Relaxed structures from a DFT study of 1-dimethylamino-2-methyl-2-propanol adsorbed on hydroxylated α-Al2O3(0001), with 15.3 bridging OH per nm²

They can include metastable forms and reference structures, such as a clean host or a free molecule. Learned potentials proposed many of the starting structures, and made any amorphous part.

The free adsorbate (C6H15NO), relaxed in r2SCAN+rVV10:
23
C6H15NO
C 1.59 -1.528 -0.331
N 1.221 -0.24 0.234
C 2.402 0.589 0.419
C 0.172 0.436 -0.533
C -1.178 0.384 0.199
C -1.732 -1.036 0.285
C -2.17 1.314 -0.474
O -0.969 0.888 1.52
H 0.706 -2.149 -0.467
H 2.271 -2.047 0.346
H 2.09 -1.424 -1.31
H 2.123 1.528 0.898
H 2.911 0.821 -0.532
H 3.113 0.072 1.065
H 0.437 1.491 -0.644
H 0.079 0.014 -1.544
H -1.89 -1.466 -0.707
H -1.047 -1.678 0.841
H -2.684 -1.023 0.816
H -3.113 1.313 0.074
H -1.784 2.334 -0.489
H -2.365 0.995 -1.499
H -0.184 0.413 1.832

A slab (Al49C6H36NO85), relaxed in r2SCAN+rVV10 with the first 35 atoms held:
177
Lattice="12.5758 0 0 -6.2879 10.891 0 0 0 28" pbc="T T F"
Al 0.001 0 5
Al 8.085 1.556 5
Al 3.594 3.112 5
Al -0.897 4.668 5
Al 7.187 6.224 5
Al 2.696 7.78 5
Al -1.796 9.335 5
O 11.002 0.59 5.137
O 1.299 1.069 5.137
O 3.871 1.453 5.137
O 6.511 2.146 5.137
O 9.383 2.625 5.137
O -0.621 3.009 5.137
O 2.019 3.702 5.137
O 4.892 4.181 5.137
O 7.464 4.565 5.137
O -2.472 5.258 5.137
O 0.401 5.737 5.137
O 2.972 6.121 5.137
O 5.612 6.814 5.137
O -4.091 7.293 5.137
O -1.519 7.677 5.137
O 1.121 8.369 5.137
O 3.994 8.848 5.137
O 6.565 9.233 5.137
O -3.37 9.925 5.137
O -0.498 10.404 5.137
O 2.074 10.789 5.137
Al 5.391 1.038 6.002
Al 0.899 2.594 6.002
Al 8.984 4.149 6.002
Al 4.492 5.705 6.002
Al 0.001 7.261 6.002
Al -4.49 8.817 6.002
Al 3.594 10.373 6.002
Al 2.696 0.519 6.281
Al 10.78 2.074 6.28
Al 6.289 3.631 6.282
Al 1.798 5.187 6.281
Al -2.695 6.743 6.28
Al 5.39 8.298 6.282
Al 0.899 9.854 6.281
O 4.275 0.066 7.281
O 6.789 0.559 7.279
O 9.598 0.933 7.279
O -0.215 1.62 7.28
O 2.298 2.116 7.281
O 5.106 2.489 7.28
O 7.869 3.177 7.281
O 10.382 3.671 7.275
O 0.616 4.044 7.276
O 3.376 4.732 7.283
O 5.889 5.226 7.278
O 8.698 5.6 7.278
O -1.115 6.29 7.276
O 1.4 6.784 7.277
O 4.207 7.156 7.28
O 6.97 7.845 7.281
O -3.092 8.339 7.279
O -0.283 8.712 7.28
O 2.479 9.4 7.282
O 4.992 9.894 7.279
O -4.774 10.269 7.279
Al -0.897 4.668 8.137
Al 8.086 1.555 8.152
Al 3.596 3.111 8.154
Al 7.186 6.222 8.153
Al 2.696 7.777 8.153
Al -1.795 9.335 8.153
Al -6.286 10.889 8.152
Al 5.388 1.038 8.612
Al 0.898 2.593 8.611
Al 8.979 4.15 8.611
Al 4.487 5.707 8.615
Al -0.001 7.263 8.608
Al -4.494 8.818 8.612
Al 3.591 10.373 8.612
O 8.361 0.121 9.465
O 11.185 0.478 9.47
O 1.114 0.966 9.468
O 3.869 1.677 9.466
O 6.695 2.034 9.469
O 9.197 2.521 9.466
O -0.626 3.227 9.454
O 2.198 3.587 9.481
O 4.705 4.076 9.468
O 7.462 4.788 9.464
O -2.287 5.148 9.461
O 0.218 5.63 9.453
O 2.969 6.343 9.469
O 5.796 6.7 9.47
O 8.296 7.186 9.463
O -1.523 7.898 9.464
O 1.305 8.256 9.469
O 3.808 8.744 9.468
O 6.565 9.458 9.464
O -3.186 9.813 9.469
O -0.685 10.299 9.466
Al 2.698 0.517 10.386
Al 10.777 2.072 10.39
Al 6.291 3.631 10.388
Al 1.793 5.183 10.405
Al -2.703 6.742 10.384
Al 5.394 8.297 10.388
Al 0.901 9.854 10.385
Al 12.555 0.024 10.723
Al 8.061 1.578 10.723
Al 3.572 3.133 10.727
Al -0.908 4.669 10.687
Al 7.17 6.243 10.729
Al 2.676 7.8 10.725
Al -1.819 9.349 10.728
O 6.937 0.443 11.611
H 4.833 0.59 11.648
O 9.602 1.105 11.572
O -0.426 1.547 11.627
O 2.462 1.995 11.629
O 5.116 2.655 11.569
O 7.663 3.099 11.628
O -2.048 3.571 11.597
O 0.609 4.236 11.583
O 3.181 4.658 11.631
O 6.044 5.111 11.615
H 3.935 5.272 11.641
O 8.713 5.778 11.576
O -1.279 6.214 11.589
O 1.547 6.674 11.615
H -0.53 6.838 11.58
O 4.217 7.324 11.571
O 6.764 7.768 11.626
O -2.947 8.219 11.598
H 7.522 8.378 11.646
O -0.271 8.877 11.559
O 2.274 9.322 11.63
O 5.144 9.781 11.612
O -4.768 10.44 11.572
O -2.215 10.873 11.633
H 0.316 2.175 11.656
H 8.415 3.716 11.652
H 3.028 9.935 11.653
H 7.334 0.154 12.436
H 2.907 1.677 12.419
H -1.674 3.325 12.447
H 6.444 4.828 12.441
H 1.93 6.364 12.44
H 5.546 9.491 12.434
H 9.766 1.376 12.475
H 5.292 2.915 12.473
H 0.596 4.57 12.494
H 8.859 5.985 12.504
H 4.387 7.581 12.476
H -2.691 7.951 12.486
H -0.115 9.125 12.469
H -4.609 10.714 12.475
H -1.729 6.046 13.165
H 1.199 2.863 13.828
H 0.116 7.377 13.809
H 2.445 4.844 14.016
O -2.244 6.12 14.01
H -0.49 2.79 14.328
N 0.418 4.679 14.522
H -1.111 8.475 14.469
C 0.483 3.219 14.57
C -0.477 7.613 14.695
C 1.756 5.207 14.784
H 1.75 6.296 14.766
C -1.365 6.435 15.086
C -0.569 5.179 15.489
H 0.199 7.893 15.508
H 0.785 2.853 15.566
H -1.319 4.399 15.636
H 2.131 4.888 15.772
H -2.892 7.658 15.973
C -2.26 6.816 16.258
H -0.084 5.351 16.465
H -2.908 5.98 16.527
H -1.67 7.1 17.132

A slab (Al49C6H36NO85), relaxed in r2SCAN+rVV10 with the first 35 atoms held:
177
Lattice="12.5758 0 0 -6.2879 10.891 0 0 0 28" pbc="T T F"
Al 0.001 0 5
Al 8.085 1.556 5
Al 3.594 3.112 5
Al -0.897 4.668 5
Al 7.187 6.224 5
Al 2.696 7.78 5
Al -1.796 9.335 5
O 11.002 0.59 5.137
O 1.299 1.069 5.137
O 3.871 1.453 5.137
O 6.511 2.146 5.137
O 9.383 2.625 5.137
O -0.621 3.009 5.137
O 2.019 3.702 5.137
O 4.892 4.181 5.137
O 7.464 4.565 5.137
O -2.472 5.258 5.137
O 0.401 5.737 5.137
O 2.972 6.121 5.137
O 5.612 6.814 5.137
O -4.091 7.293 5.137
O -1.519 7.677 5.137
O 1.121 8.369 5.137
O 3.994 8.848 5.137
O 6.565 9.233 5.137
O -3.37 9.925 5.137
O -0.498 10.404 5.137
O 2.074 10.789 5.137
Al 5.391 1.038 6.002
Al 0.899 2.594 6.002
Al 8.984 4.149 6.002
Al 4.492 5.705 6.002
Al 0.001 7.261 6.002
Al -4.49 8.817 6.002
Al 3.594 10.373 6.002
Al 2.696 0.519 6.281
Al 10.78 2.075 6.28
Al 6.289 3.631 6.282
Al 1.797 5.187 6.282
Al -2.694 6.742 6.281
Al 5.39 8.298 6.28
Al 0.899 9.854 6.281
O 4.275 0.066 7.282
O 6.788 0.559 7.279
O 9.596 0.933 7.278
O -0.216 1.621 7.278
O 2.297 2.115 7.279
O 5.106 2.489 7.281
O 7.867 3.177 7.281
O 10.382 3.67 7.279
O 0.615 4.044 7.279
O 3.377 4.733 7.282
O 5.891 5.226 7.279
O 8.7 5.6 7.279
O -1.114 6.288 7.282
O 1.399 6.782 7.279
O 4.208 7.156 7.279
O 6.971 7.843 7.279
O -3.092 8.338 7.279
O -0.284 8.712 7.279
O 2.478 9.4 7.28
O 4.991 9.894 7.275
O -4.773 10.268 7.276
Al -6.286 10.889 8.141
Al 8.084 1.554 8.152
Al 3.594 3.11 8.154
Al -0.897 4.665 8.152
Al 7.188 6.222 8.151
Al 2.697 7.778 8.151
Al -1.795 9.334 8.152
Al 5.385 1.039 8.614
Al 0.897 2.593 8.612
Al 8.98 4.15 8.611
Al 4.489 5.705 8.612
Al -0.003 7.26 8.612
Al -4.492 8.816 8.611
Al 3.591 10.373 8.61
O 8.361 0.12 9.464
O 11.186 0.481 9.46
O 1.112 0.962 9.464
O 3.867 1.676 9.469
O 6.693 2.032 9.473
O 9.192 2.519 9.462
O -0.622 3.228 9.464
O 2.203 3.59 9.469
O 4.705 4.075 9.468
O 7.463 4.787 9.467
O -2.289 5.144 9.47
O 0.214 5.63 9.468
O 2.971 6.344 9.466
O 5.795 6.7 9.469
O 8.3 7.186 9.466
O -1.52 7.899 9.465
O 1.304 8.256 9.469
O 3.806 8.743 9.464
O 6.561 9.452 9.45
O -3.188 9.812 9.471
O -0.685 10.299 9.465
Al 2.694 0.514 10.405
Al 10.77 2.069 10.383
Al 6.287 3.628 10.388
Al 1.799 5.185 10.388
Al -2.692 6.739 10.389
Al 5.391 8.296 10.391
Al 0.896 9.853 10.382
Al 12.56 0.009 10.696
Al 8.07 1.573 10.726
Al 3.569 3.128 10.726
Al -0.918 4.683 10.724
Al 7.164 6.245 10.721
Al 2.673 7.801 10.723
Al -1.82 9.356 10.723
O 6.941 0.442 11.613
O 9.607 1.112 11.583
O -0.419 1.534 11.63
O 2.437 2.002 11.608
H 0.338 2.147 11.65
O 5.112 2.657 11.575
O 7.666 3.101 11.632
O -2.049 3.551 11.589
H 8.419 3.717 11.629
O 0.622 4.207 11.57
O 3.171 4.652 11.631
O 6.038 5.111 11.609
O 8.702 5.769 11.58
O -1.32 6.204 11.633
O 1.55 6.668 11.613
O 4.211 7.328 11.576
O 6.763 7.763 11.627
O -2.94 8.219 11.612
O -0.276 8.88 11.57
O 2.276 9.329 11.625
O 5.145 9.782 11.586
H 3.026 9.95 11.616
O -4.776 10.437 11.565
O -2.217 10.875 11.631
H 4.821 0.602 11.656
H 3.924 5.268 11.653
H -0.567 6.818 11.654
H 7.506 8.39 11.656
H 7.357 0.139 12.423
H -1.711 3.247 12.435
H 6.436 4.832 12.437
H 1.955 6.379 12.435
H -2.538 7.944 12.439
H 5.536 9.566 12.438
H 9.773 1.387 12.499
H 2.783 1.715 12.456
H 5.256 2.938 12.478
H 0.791 4.466 12.476
H 8.85 6.09 12.47
H 4.377 7.626 12.471
H -0.119 9.156 12.472
H -4.7 10.654 12.497
H 12.005 0.792 13.329
H 3.727 10 13.759
H 7.85 1.868 13.88
H 9.152 3.771 13.917
O -0.162 0.287 14.063
H 8.441 0.309 14.489
N 9.845 1.885 14.508
H -1.766 3.757 14.543
H 4.857 8.865 14.51
C 8.474 1.387 14.636
C 9.81 3.339 14.672
C 4.258 9.764 14.682
C 11.479 0.007 15.105
C 10.742 1.292 15.51
H 3.528 9.535 15.463
H 8.059 1.61 15.634
H -1.05 2.023 15.726
H 9.444 3.628 15.671
H 6.652 9.602 15.991
C 6.034 10.449 16.291
H 10.193 1.116 16.451
H 0.406 0.363 16.619
H 5.405 10.143 17.129

A slab (Al49C6H36NO85), relaxed in r2SCAN+rVV10 with the first 35 atoms held:
177
Lattice="12.5758 0 0 -6.2879 10.891 0 0 0 28" pbc="T T F"
Al 0.001 0 5
Al 8.085 1.556 5
Al 3.594 3.112 5
Al -0.897 4.668 5
Al 7.187 6.224 5
Al 2.696 7.78 5
Al -1.796 9.335 5
O 11.002 0.59 5.137
O 1.299 1.069 5.137
O 3.871 1.453 5.137
O 6.511 2.146 5.137
O 9.383 2.625 5.137
O -0.621 3.009 5.137
O 2.019 3.702 5.137
O 4.892 4.181 5.137
O 7.464 4.565 5.137
O -2.472 5.258 5.137
O 0.401 5.737 5.137
O 2.972 6.121 5.137
O 5.612 6.814 5.137
O -4.091 7.293 5.137
O -1.519 7.677 5.137
O 1.121 8.369 5.137
O 3.994 8.848 5.137
O 6.565 9.233 5.137
O -3.37 9.925 5.137
O -0.498 10.404 5.137
O 2.074 10.789 5.137
Al 5.391 1.038 6.002
Al 0.899 2.594 6.002
Al 8.984 4.149 6.002
Al 4.492 5.705 6.002
Al 0.001 7.261 6.002
Al -4.49 8.817 6.002
Al 3.594 10.373 6.002
Al 2.696 0.519 6.281
Al 10.78 2.075 6.281
Al 6.289 3.631 6.28
Al 1.796 5.187 6.28
Al -2.694 6.743 6.281
Al 5.391 8.299 6.282
Al 0.899 9.854 6.281
O 4.276 0.065 7.281
O 6.789 0.559 7.278
O 9.598 0.932 7.28
O -0.216 1.621 7.28
O 2.297 2.115 7.276
O 5.106 2.488 7.278
O 7.869 3.177 7.281
O 10.381 3.671 7.278
O 0.614 4.044 7.277
O 3.378 4.734 7.278
O 5.891 5.227 7.278
O 8.699 5.601 7.279
O -1.115 6.289 7.28
O 1.399 6.782 7.279
O 4.207 7.156 7.282
O 6.97 7.845 7.282
O -3.093 8.339 7.28
O -0.284 8.713 7.279
O 2.48 9.4 7.282
O 4.993 9.894 7.28
O -4.774 10.268 7.28
Al 3.592 3.112 8.142
Al 0.003 0 8.152
Al 8.086 1.553 8.151
Al -0.897 4.666 8.15
Al 7.188 6.223 8.151
Al 2.695 7.778 8.155
Al -1.796 9.335 8.153
Al 5.386 1.037 8.611
Al 0.897 2.594 8.614
Al 8.982 4.149 8.611
Al 4.488 5.706 8.61
Al -0.003 7.262 8.611
Al -4.492 8.821 8.615
Al 3.592 10.371 8.613
O 8.362 0.118 9.466
O 11.185 0.477 9.469
O 1.113 0.966 9.468
O 3.864 1.672 9.459
O 6.698 2.031 9.466
O 9.197 2.52 9.467
O -0.625 3.231 9.461
O 2.206 3.599 9.458
O 4.709 4.074 9.461
O 7.464 4.788 9.463
O -2.29 5.144 9.468
O 0.209 5.63 9.46
O 2.968 6.339 9.47
O 5.796 6.699 9.471
O 8.298 7.189 9.468
O -1.521 7.902 9.463
O 1.306 8.257 9.467
O 3.806 8.741 9.471
O 6.564 9.456 9.466
O -3.189 9.815 9.476
O -0.683 10.301 9.468
Al 2.693 0.522 10.416
Al 10.782 2.074 10.387
Al 6.295 3.629 10.382
Al 1.783 5.184 10.387
Al -2.692 6.741 10.386
Al 5.391 8.296 10.388
Al 0.901 9.85 10.386
Al 12.552 0.02 10.72
Al 8.065 1.574 10.723
Al 3.581 3.113 10.697
Al -0.921 4.686 10.723
Al 7.166 6.245 10.723
Al 2.671 7.79 10.732
Al -1.818 9.356 10.723
O 5.125 2.645 11.542
O 6.948 0.44 11.624
H 4.813 0.613 11.64
O 9.607 1.099 11.571
O -0.418 1.544 11.631
O 2.447 2.023 11.597
H 0.337 2.159 11.635
O 7.666 3.097 11.631
O -2.044 3.553 11.614
O 0.617 4.221 11.568
O 3.209 4.648 11.609
O 6.045 5.107 11.613
H 3.949 5.284 11.613
O 8.706 5.767 11.569
O -1.323 6.211 11.623
O 1.538 6.662 11.593
H -0.563 6.817 11.64
O 4.218 7.312 11.569
O 6.764 7.765 11.632
O -2.94 8.223 11.616
O -0.276 8.88 11.569
O 2.275 9.316 11.634
O 5.14 9.776 11.613
O -4.777 10.443 11.581
O -2.215 10.874 11.634
H 8.422 3.708 11.651
H 7.517 8.38 11.66
H 3.033 9.925 11.652
H 7.38 0.135 12.425
H -1.637 3.271 12.436
H 6.462 4.805 12.424
H -2.529 7.924 12.431
H 5.546 9.487 12.433
H 9.772 1.371 12.473
H 2.736 1.945 12.521
H 5.297 2.824 12.464
H 0.747 4.415 12.502
H 8.876 6.03 12.473
H 1.75 6.424 12.501
H 4.379 7.562 12.478
H -0.11 9.146 12.473
H -4.64 10.778 12.467
H 2.604 4.593 13.112
O 2.058 4.784 13.924
H 2.9 0.022 13.986
H 4.964 0.998 14.006
H 4.675 4.505 13.957
H 1.412 0.95 14.345
N 3.213 2.019 14.514
C 2.451 0.776 14.638
H 5.234 2.606 14.695
H 4.278 6.039 14.714
C 4.62 1.711 14.757
C 4.263 4.957 14.86
C 2.825 4.5 15.09
H 1.605 2.839 15.532
C 2.682 3.01 15.455
H 2.46 0.387 15.67
H 4.905 4.714 15.709
H 4.77 1.272 15.759
H 2.222 6.367 15.966
C 2.199 5.307 16.222
H 1.158 5.013 16.366
H 3.108 2.841 16.461
H 2.738 5.16 17.16

A slab (Al49C6H36NO85), relaxed in r2SCAN+rVV10 with the first 35 atoms held:
177
Lattice="12.5758 0 0 -6.2879 10.891 0 0 0 28" pbc="T T F"
Al 0.001 0 5
Al 8.085 1.556 5
Al 3.594 3.112 5
Al -0.897 4.668 5
Al 7.187 6.224 5
Al 2.696 7.78 5
Al -1.796 9.335 5
O 11.002 0.59 5.137
O 1.299 1.069 5.137
O 3.871 1.453 5.137
O 6.511 2.146 5.137
O 9.383 2.625 5.137
O -0.621 3.009 5.137
O 2.019 3.702 5.137
O 4.892 4.181 5.137
O 7.464 4.565 5.137
O -2.472 5.258 5.137
O 0.401 5.737 5.137
O 2.972 6.121 5.137
O 5.612 6.814 5.137
O -4.091 7.293 5.137
O -1.519 7.677 5.137
O 1.121 8.369 5.137
O 3.994 8.848 5.137
O 6.565 9.233 5.137
O -3.37 9.925 5.137
O -0.498 10.404 5.137
O 2.074 10.789 5.137
Al 5.391 1.038 6.002
Al 0.899 2.594 6.002
Al 8.984 4.149 6.002
Al 4.492 5.705 6.002
Al 0.001 7.261 6.002
Al -4.49 8.817 6.002
Al 3.594 10.373 6.002
Al 2.695 0.52 6.281
Al 10.78 2.075 6.28
Al 6.288 3.631 6.282
Al 1.798 5.186 6.281
Al -2.694 6.742 6.28
Al 5.391 8.298 6.281
Al 0.899 9.854 6.281
O 4.275 0.065 7.283
O 6.788 0.558 7.28
O 9.595 0.933 7.278
O -0.218 1.622 7.277
O 2.298 2.115 7.277
O 5.104 2.488 7.283
O 7.867 3.177 7.281
O 10.381 3.671 7.277
O 0.615 4.045 7.277
O 3.378 4.733 7.281
O 5.891 5.226 7.279
O 8.699 5.6 7.279
O -1.114 6.289 7.28
O 1.4 6.783 7.279
O 4.209 7.156 7.28
O 6.971 7.843 7.279
O -3.092 8.339 7.279
O -0.282 8.713 7.279
O 2.479 9.4 7.282
O 4.991 9.895 7.276
O -4.773 10.266 7.277
Al -0.896 4.666 8.149
Al -1.795 9.334 8.148
Al -6.287 10.89 8.148
Al 8.084 1.554 8.15
Al 3.592 3.111 8.156
Al 7.187 6.223 8.152
Al 2.7 7.777 8.153
Al 5.382 1.04 8.615
Al 0.897 2.593 8.61
Al 8.978 4.15 8.61
Al 4.491 5.703 8.614
Al 0.002 7.261 8.609
Al -4.495 8.82 8.613
Al 3.591 10.372 8.61
O 8.361 0.121 9.466
O 11.179 0.478 9.465
O 1.105 0.96 9.451
O 3.863 1.668 9.476
O 6.693 2.032 9.47
O 9.195 2.522 9.465
O -0.623 3.236 9.46
O 2.204 3.593 9.462
O 4.704 4.072 9.47
O 7.462 4.787 9.466
O -2.288 5.146 9.466
O 0.215 5.634 9.466
O 2.973 6.344 9.466
O 5.797 6.7 9.471
O 8.299 7.188 9.463
O -1.517 7.899 9.458
O 1.308 8.257 9.47
O 3.808 8.745 9.471
O 6.557 9.451 9.455
O -3.184 9.814 9.476
O -0.684 10.301 9.473
Al 2.674 0.514 10.403
Al 10.781 2.074 10.38
Al 6.287 3.628 10.392
Al 1.8 5.183 10.385
Al -2.694 6.74 10.377
Al 5.394 8.298 10.395
Al 0.905 9.852 10.386
Al 12.549 0.017 10.714
Al 8.062 1.577 10.72
Al 3.568 3.122 10.733
Al -0.92 4.689 10.719
Al 7.166 6.243 10.724
Al 2.678 7.798 10.724
Al -1.81 9.348 10.712
O 6.942 0.44 11.615
O 9.602 1.105 11.577
O -0.42 1.551 11.608
O 2.42 2.003 11.575
H 0.342 2.156 11.61
O 5.114 2.647 11.57
O 7.663 3.096 11.631
O -2.043 3.556 11.612
H 8.414 3.714 11.649
O 0.619 4.217 11.57
O 3.169 4.648 11.632
O 6.041 5.11 11.613
O 8.71 5.766 11.566
O -1.32 6.211 11.626
O 1.554 6.665 11.614
H -0.563 6.822 11.643
O 4.217 7.321 11.573
O 6.771 7.764 11.63
O -2.932 8.218 11.601
H 7.509 8.398 11.641
O -0.27 8.871 11.565
O 2.278 9.32 11.634
O 5.155 9.774 11.622
O -4.782 10.44 11.558
H 4.826 0.607 11.656
H 3.925 5.259 11.655
H 3.033 9.933 11.655
O -2.201 10.862 11.657
H 7.355 0.152 12.432
H -1.622 3.265 12.425
H 6.432 4.82 12.44
H 1.965 6.372 12.431
H -2.522 7.903 12.409
H 5.616 9.55 12.44
H 9.743 1.43 12.466
H 2.555 1.793 12.504
H 5.266 2.885 12.484
H 0.779 4.495 12.471
H 8.879 6.026 12.471
H 4.393 7.614 12.467
H -0.086 9.122 12.47
H -4.691 10.7 12.487
H 3.378 0.015 13.287
O 2.705 0.367 13.917
H -4.169 8.661 13.88
H 4.441 10.822 13.955
H -0.692 1.236 14.201
H 4.98 8.625 14.422
H -2.476 8.842 14.386
C 11.512 0.302 14.62
C -3.518 8.966 14.7
N 6.31 10.22 14.671
H 6.561 8.164 15.056
C 5.787 8.928 15.094
C -3.761 10.423 15.068
H 11.071 0.489 15.615
H 1.013 0.882 15.646
H -3.683 8.316 15.562
C -5.192 10.687 15.551
H -1.761 10.776 15.792
H 5.374 8.963 16.118
C -2.787 10.871 16.154
H 3.328 1.027 16.409
H -5.31 10.268 16.564
H -2.89 10.267 17.058

The free adsorbate (C6H15NO), relaxed in r2SCAN+rVV10:
23
C6H15NO
C 2.131 -0.494 -0.332
N 0.746 -0.915 -0.469
C 0.668 -2.365 -0.567
C -0.113 -0.378 0.589
C -0.979 0.784 0.076
C -0.147 2.011 -0.291
C -2.035 1.135 1.106
O -1.669 0.321 -1.086
H 2.193 0.589 -0.252
H 2.7 -0.805 -1.21
H 2.61 -0.932 0.561
H -0.365 -2.671 -0.729
H 1.045 -2.871 0.338
H 1.265 -2.704 -1.415
H -0.799 -1.162 0.919
H 0.474 -0.066 1.465
H 0.424 2.381 0.565
H 0.545 1.775 -1.099
H -0.808 2.806 -0.638
H -2.683 1.924 0.722
H -2.652 0.264 1.329
H -1.573 1.487 2.03
H -0.978 -0.112 -1.612
